Relaxed structures from a DFT study of the bcc Ta(110) / MnP-type NiSi(010) junction

They can include metastable forms and reference structures, such as a clean host or a free molecule. Learned potentials proposed many of the starting structures, and made any amorphous part.

One of the parted halves (42 Ni and 42 Si atoms), relaxed in r2SCAN with the first 36 atoms held:
84
Lattice="5.5253 0 0 0 15.4169 0 0 0 36" pbc="T T F"
Ni 0.153 1.374 24.966
Si 3.49 2.251 24.966
Ni 4.995 3.943 24.966
Si 1.658 4.821 24.966
Ni 0.153 6.513 24.966
Si 3.49 7.39 24.966
Ni 4.995 9.082 24.966
Si 1.658 9.96 24.966
Ni 0.153 11.652 24.966
Si 3.49 12.529 24.966
Ni 4.995 14.221 24.966
Si 1.658 15.098 24.966
Si 4.42 0.416 26.64
Ni 2.232 1.294 26.64
Si 0.728 2.986 26.64
Ni 2.916 3.863 26.64
Si 4.42 5.555 26.64
Ni 2.232 6.433 26.64
Si 0.728 8.125 26.64
Ni 2.916 9.002 26.64
Si 4.42 10.694 26.64
Ni 2.232 11.572 26.64
Si 0.728 13.264 26.64
Ni 2.916 14.141 26.64
Ni 0.153 1.374 28.314
Si 3.49 2.251 28.314
Ni 4.995 3.943 28.314
Si 1.658 4.821 28.314
Ni 0.153 6.513 28.314
Si 3.49 7.39 28.314
Ni 4.995 9.082 28.314
Si 1.658 9.96 28.314
Ni 0.153 11.652 28.314
Si 3.49 12.529 28.314
Ni 4.995 14.221 28.314
Si 1.658 15.098 28.314
Si 1.582 4.794 18.349
Ni 0.151 1.396 18.426
Si 3.566 2.228 18.353
Ni 4.995 3.965 18.425
Ni 0.153 6.532 18.426
Si 3.57 7.363 18.354
Ni 4.995 9.103 18.426
Si 1.579 9.935 18.351
Ni 0.152 11.672 18.424
Si 3.567 12.503 18.352
Ni 4.994 14.241 18.427
Si 1.577 15.074 18.355
Si 4.418 0.398 19.958
Ni 2.242 1.294 19.969
Si 0.728 2.969 19.958
Ni 2.904 3.863 19.97
Si 4.42 5.535 19.96
Ni 2.243 6.431 19.969
Si 0.729 8.104 19.958
Ni 2.904 9.001 19.967
Si 4.419 10.675 19.959
Ni 2.242 11.571 19.969
Si 0.729 13.243 19.958
Ni 2.904 14.14 19.967
Si 3.499 2.246 21.62
Si 1.648 4.815 21.621
Si 3.499 7.385 21.62
Si 1.648 9.953 21.62
Si 3.499 12.524 21.619
Si 1.648 15.092 21.619
Ni 0.154 1.372 21.653
Ni 4.993 3.942 21.656
Ni 0.155 6.512 21.656
Ni 4.993 9.08 21.654
Ni 0.154 11.65 21.655
Ni 4.994 14.219 21.654
Si 4.411 0.416 23.306
Ni 2.234 1.284 23.294
Si 0.738 2.986 23.307
Ni 2.914 3.853 23.296
Si 4.41 5.555 23.307
Ni 2.235 6.423 23.295
Si 0.738 8.125 23.307
Ni 2.914 8.992 23.295
Si 4.41 10.693 23.307
Ni 2.235 11.562 23.295
Si 0.739 13.264 23.307
Ni 2.914 14.132 23.295
